Relaxed structures: Fddd Ag2SeO4(001) on I4/mmm Ba2ZrO4(001)

3 cells of Ag2SeO4(001) on 5 of Ba2ZrO4(001), with [110] along [1-10]; the film is strained by −1.2% and −4.7% in the plane and +3.2% along its normal. The learned potential PET-MAD placed the film on the substrate, for up to three pairs of terminations. DFT then relaxed up to 6 Å on each side of the interface, with the rest of the substrate held and the rest of the film rigid, and the same atoms of each slab alone.

The interface (42 Ag, 30 Ba, 144 O, 21 Se and 15 Zr atoms), relaxed in r2SCAN+rVV10:
252
Lattice="4.1816 4.1816 0 -12.5449 8.3632 0 0 0 56" pbc="T T F"
O -4.193 4.186 6.915
O -0.012 4.186 6.915
O 4.17 4.186 6.915
O -8.375 8.367 6.915
O -4.193 8.367 6.915
Ba -2.087 2.093 7.033
Ba 2.094 2.093 7.033
Ba -6.269 6.275 7.033
Ba -2.087 6.275 7.033
Ba -6.269 10.457 7.033
Zr -0.003 0.002 8.979
O -0.007 2.093 8.985
Zr -4.185 4.184 8.979
O -2.096 4.179 8.982
Zr -0.003 4.184 8.979
O 2.086 4.179 8.982
O -8.37 6.275 8.985
O -4.188 6.275 8.985
O -0.007 6.275 8.985
O -10.459 8.36 8.982
Zr -8.366 8.366 8.979
O -6.277 8.36 8.982
Zr -4.185 8.366 8.979
O -2.096 8.36 8.982
O -8.37 10.457 8.985
Ba -2.094 2.091 10.988
Ba 2.088 2.091 10.988
Ba -6.276 6.273 10.988
Ba -2.094 6.273 10.988
Ba -6.276 10.454 10.988
O -0.005 0.008 11.129
O -4.187 4.19 11.129
O -0.006 4.19 11.129
O -8.369 8.371 11.129
O -4.187 8.371 11.129
O -2.091 2.091 13.592
O 2.091 2.091 13.592
O -6.272 6.272 13.592
O -2.091 6.272 13.592
O -6.272 10.454 13.592
Ba 0 0 13.728
Ba -4.182 4.182 13.728
Ba 0 4.182 13.728
Ba -8.363 8.363 13.728
Ba -4.182 8.363 13.728
Zr -2.091 2.091 15.711
O 0 2.091 15.711
Zr 2.091 2.091 15.711
O -6.272 4.182 15.711
O -2.091 4.182 15.711
O 2.091 4.182 15.711
O -8.363 6.272 15.711
Zr -6.272 6.272 15.711
O -4.182 6.272 15.711
Zr -2.091 6.272 15.711
O 0 6.272 15.711
O -10.454 8.363 15.711
O -6.272 8.363 15.711
O -8.363 10.454 15.711
Zr -6.272 10.454 15.711
Ba 0 0 17.693
Ba -4.182 4.182 17.693
Ba 0 4.182 17.693
Ba -8.363 8.363 17.693
Ba -4.182 8.363 17.693
O -2.091 2.091 17.829
O 2.091 2.091 17.829
O -6.272 6.272 17.829
O -2.091 6.272 17.829
O -6.272 10.454 17.829
O -0.016 4.141 20.27
O -4.278 4.24 20.329
O -8.353 8.342 20.313
O -8.356 12.525 20.3
Ba -2.097 2.083 20.441
O -4.175 8.304 20.377
Ba -10.452 10.447 20.441
Ba -6.293 6.247 20.463
Ba -2.118 6.249 20.455
Ba -6.302 10.466 20.458
O -0.039 6.241 22.307
Zr -0.009 0.02 22.443
O -0.014 2.09 22.363
O -2.129 4.17 22.417
Zr -0.012 4.167 22.407
O -6.283 8.322 22.409
Zr -4.218 8.332 22.447
O -10.452 8.355 22.417
O -8.376 10.463 22.441
Zr -4.217 4.14 22.476
O 2.084 4.173 22.46
O -8.397 6.246 22.504
Zr -8.375 8.364 22.463
O -2.145 8.357 22.524
O -4.205 6.246 22.6
Ba 2.062 2.118 24.435
Ba -6.35 6.245 24.433
Ba -6.366 10.511 24.423
O 0.124 0.132 24.499
Ba -2.096 2.11 24.474
O -4.255 3.834 24.503
O -0.073 4.155 24.456
Ba -2.022 6.153 24.451
O -8.273 8.451 24.509
O -4.347 8.395 24.651
Ag -4.705 8.169 26.714
O -1.961 4.182 26.794
O 1.788 4.617 26.794
O -4.069 5.865 26.787
O -9.695 7.061 27.015
O -9.093 10.846 27.011
O -7.002 6.261 27.116
Se -3.07 4.99 27.745
Se 2.72 3.724 27.833
Ag 0.118 5.807 27.834
Ag -7.174 9.651 27.803
Ag -0.472 2.878 27.892
Ag -2.075 8.316 27.917
Ag -10.671 8.978 27.914
Se -8.383 6.614 27.954
O -0.405 0.553 28.619
O -3.913 3.902 28.678
O -2.184 6.035 28.706
O -4.703 9.425 28.759
O 1.71 2.989 28.933
O -8.062 7.862 28.972
O -5.158 6.937 30.14
O -7.711 10.346 30.123
O -0.887 3.241 30.244
O 0.476 5.592 30.207
O -6.422 4.569 30.282
O -10.628 8.523 30.297
Ag -3.372 3.525 31.147
Ag -1.226 1.149 31.157
Se -0.187 4.423 31.18
Se -5.77 5.808 31.168
Ag -2.678 6.681 31.154
Ag -4.781 9.013 31.177
Ag -10.187 10.556 31.212
Se -7.108 11.471 31.172
Ag -8.107 8.271 31.272
O 1.024 3.878 32.157
O -1.376 5.003 32.157
O -4.551 5.272 32.157
O -6.951 6.397 32.157
O -5.945 10.848 32.157
O -8.345 11.973 32.157
O -1.063 1.791 33.531
O -3.465 2.91 33.534
O -2.457 7.366 33.531
O -4.859 8.486 33.534
O -8.032 8.76 33.531
O -10.434 9.88 33.534
Se -2.263 2.349 34.529
Ag 0.865 3.267 34.497
Ag -4.711 4.661 34.497
Ag -1.213 5.612 34.499
Ag -6.789 7.006 34.499
Se -3.657 7.925 34.529
Ag -12.364 8.4 34.499
Se -9.233 9.319 34.529
Ag -6.105 10.236 34.497
O -1.605 3.526 35.502
O -7.18 4.92 35.502
O 1.26 5.351 35.497
O -4.316 6.745 35.497
O -9.891 8.139 35.497
O -8.574 10.495 35.502
O -0.14 0.475 36.862
O 1.181 2.829 36.859
O -4.394 4.223 36.859
O -1.534 6.051 36.862
O -7.109 7.445 36.862
O -5.788 9.799 36.859
Se 0.521 1.653 37.832
Se -0.873 7.229 37.832
Se -6.448 8.623 37.832
Ag -1.926 3.968 37.865
Ag 1.575 4.914 37.862
Ag -7.502 5.362 37.865
Ag -4 6.308 37.862
Ag -9.576 7.702 37.862
Ag -8.896 10.937 37.865
O -0.679 2.216 38.828
O 0.327 6.666 38.828
O -2.073 7.791 38.828
O -5.248 8.06 38.828
O -7.648 9.185 38.828
O -10.824 9.454 38.828
O 1.414 4.304 40.205
O -1.76 4.579 40.202
O -4.162 5.698 40.205
O -7.335 5.972 40.202
O -9.737 7.092 40.205
O -8.729 11.548 40.202
Ag -0.516 2.824 41.17
Se 2.615 3.743 41.2
Ag -6.092 4.218 41.17
Se -2.96 5.137 41.2
Ag 0.168 6.055 41.168
Se -8.536 6.531 41.2
Ag -5.408 7.449 41.168
Ag -10.983 8.843 41.168
Ag -7.486 9.793 41.17
O -0.908 0.738 42.173
O 1.957 2.563 42.168
O -3.619 3.957 42.168
O -2.302 6.313 42.173
O -7.877 7.707 42.173
O -5.013 9.533 42.168
O -0.837 3.263 43.533
O -6.412 4.657 43.533
O 0.484 5.617 43.53
O -5.091 7.011 43.53
O -10.667 8.405 43.53
O -7.806 10.233 43.533
Se -0.175 4.441 44.484
Se -5.751 5.835 44.484
Se -7.145 11.411 44.484
Ag -1.228 1.273 44.642
Ag -3.305 3.429 44.639
Ag -2.621 6.848 44.642
Ag -8.197 8.242 44.642
Ag -4.699 9.004 44.639
Ag -10.275 10.398 44.639
O 1.055 3.861 45.436
O -1.405 5.023 45.437
O -4.521 5.255 45.436
O -6.98 6.417 45.437
O -5.915 10.831 45.436
O -8.374 11.992 45.437
O -0.959 1.938 47.052
O -3.565 2.751 47.051
O -2.353 7.514 47.052
O -4.958 8.326 47.051
O -7.928 8.907 47.052
O -10.534 9.72 47.051
Ag 0.904 3.371 47.814
Ag -4.672 4.765 47.814
Ag -1.254 5.497 47.817
Ag -6.829 6.891 47.817
Ag -12.405 8.284 47.817
Ag -6.065 10.341 47.814
Se -2.263 2.344 48.026
Se -3.657 7.92 48.026
Se -9.233 9.314 48.026
O -1.843 3.641 48.949
O -7.419 5.035 48.949
O 1.495 5.228 48.945
O -4.081 6.622 48.945
O -9.656 8.016 48.945
O -8.813 10.61 48.949

The strained slab of Fddd Ag2SeO4(001) alone (42 Ag, 84 O and 21 Se atoms), relaxed in r2SCAN+rVV10:
147
Lattice="4.1816 4.1816 0 -12.5449 8.3632 0 0 0 35.84" pbc="T T F"
O 1.349 4.303 6.884
O -1.726 4.576 6.881
O -4.226 5.697 6.884
O -7.302 5.97 6.881
O -9.802 7.091 6.884
O -8.696 11.546 6.881
Se 2.601 3.743 7.802
Se -2.975 5.137 7.802
Se -8.55 6.531 7.802
Ag -0.557 2.839 7.854
Ag -6.133 4.233 7.854
Ag 0.182 6.043 7.854
Ag -5.393 7.437 7.854
Ag -10.969 8.831 7.854
Ag -7.527 9.808 7.854
O -0.966 0.768 8.773
O 1.988 2.537 8.775
O -3.587 3.931 8.775
O -2.36 6.344 8.773
O -7.936 7.738 8.773
O -4.981 9.507 8.775
O -0.82 3.256 10.243
O -6.396 4.65 10.243
O 0.451 5.621 10.241
O -5.125 7.015 10.241
O -10.7 8.409 10.241
O -7.79 10.226 10.243
Ag -1.23 1.166 11.195
Ag -3.32 3.529 11.197
Se -0.184 4.439 11.207
Se -5.76 5.833 11.207
Ag -2.624 6.742 11.195
Ag -8.2 8.136 11.195
Ag -4.714 9.104 11.197
Ag -10.29 10.498 11.197
Se -7.154 11.409 11.207
O 1.016 3.878 12.188
O -1.384 5.003 12.189
O -4.559 5.272 12.188
O -6.959 6.397 12.189
O -5.953 10.847 12.188
O -8.353 11.972 12.189
O -1.071 1.79 13.562
O -3.472 2.91 13.566
O -2.465 7.366 13.562
O -4.866 8.485 13.566
O -8.04 8.76 13.562
O -10.442 9.879 13.566
Ag 0.857 3.267 14.528
Ag -4.719 4.66 14.528
Ag -1.221 5.611 14.53
Ag -6.796 7.005 14.53
Ag -12.372 8.399 14.53
Ag -6.112 10.236 14.528
Se -2.271 2.349 14.561
Se -3.665 7.924 14.561
Se -9.24 9.318 14.561
O -1.612 3.525 15.534
O -7.188 4.919 15.534
O 1.252 5.351 15.529
O -4.323 6.744 15.529
O -9.899 8.138 15.529
O -8.582 10.495 15.534
O -0.147 0.475 16.894
O 1.174 2.829 16.891
O -4.402 4.223 16.891
O -1.541 6.051 16.894
O -7.117 7.444 16.894
O -5.796 9.798 16.891
Se 0.514 1.653 17.863
Ag -1.934 3.967 17.897
Ag 1.567 4.913 17.893
Ag -7.51 5.361 17.897
Ag -4.008 6.307 17.893
Se -0.88 7.229 17.863
Ag -9.584 7.701 17.893
Se -6.456 8.622 17.863
Ag -8.903 10.937 17.897
O -0.687 2.215 18.86
O 0.319 6.665 18.86
O -2.08 7.79 18.86
O -5.256 8.059 18.86
O -7.656 9.184 18.86
O -10.832 9.453 18.86
O 1.406 4.304 20.237
O -1.768 4.578 20.233
O -4.169 5.698 20.237
O -7.343 5.972 20.233
O -9.745 7.092 20.237
O -8.737 11.547 20.233
Ag -0.524 2.824 21.201
Se 2.608 3.743 21.232
Ag -6.099 4.218 21.201
Se -2.968 5.137 21.232
Ag 0.16 6.054 21.199
Se -8.543 6.53 21.232
Ag -5.416 7.448 21.199
Ag -10.991 8.842 21.199
Ag -7.493 9.793 21.201
O -0.915 0.737 22.205
O 1.949 2.563 22.2
O -3.627 3.957 22.2
O -2.309 6.313 22.205
O -7.885 7.707 22.205
O -5.02 9.532 22.2
O -0.844 3.263 23.565
O -6.42 4.657 23.565
O 0.477 5.617 23.562
O -5.099 7.01 23.562
O -10.674 8.404 23.562
O -7.814 10.232 23.565
Se -0.183 4.441 24.516
Se -5.759 5.835 24.516
Se -7.153 11.41 24.516
Ag -1.235 1.272 24.673
Ag -3.313 3.428 24.671
Ag -2.629 6.848 24.673
Ag -8.205 8.242 24.673
Ag -4.707 9.004 24.671
Ag -10.282 10.398 24.671
O 1.047 3.861 25.467
O -1.413 5.022 25.468
O -4.528 5.255 25.467
O -6.988 6.416 25.468
O -5.922 10.83 25.467
O -8.382 11.992 25.468
O -0.966 1.938 27.084
O -3.572 2.751 27.082
O -2.36 7.513 27.084
O -4.966 8.326 27.082
O -7.936 8.907 27.084
O -10.542 9.72 27.082
Ag 0.896 3.371 27.846
Ag -4.679 4.765 27.846
Ag -1.261 5.496 27.849
Ag -6.837 6.89 27.849
Ag -12.412 8.284 27.849
Ag -6.073 10.34 27.846
Se -2.271 2.344 28.057
Se -3.665 7.919 28.057
Se -9.24 9.313 28.057
O -1.851 3.64 28.981
O -7.427 5.034 28.981
O 1.487 5.227 28.976
O -4.088 6.621 28.976
O -9.664 8.015 28.976
O -8.821 10.61 28.981
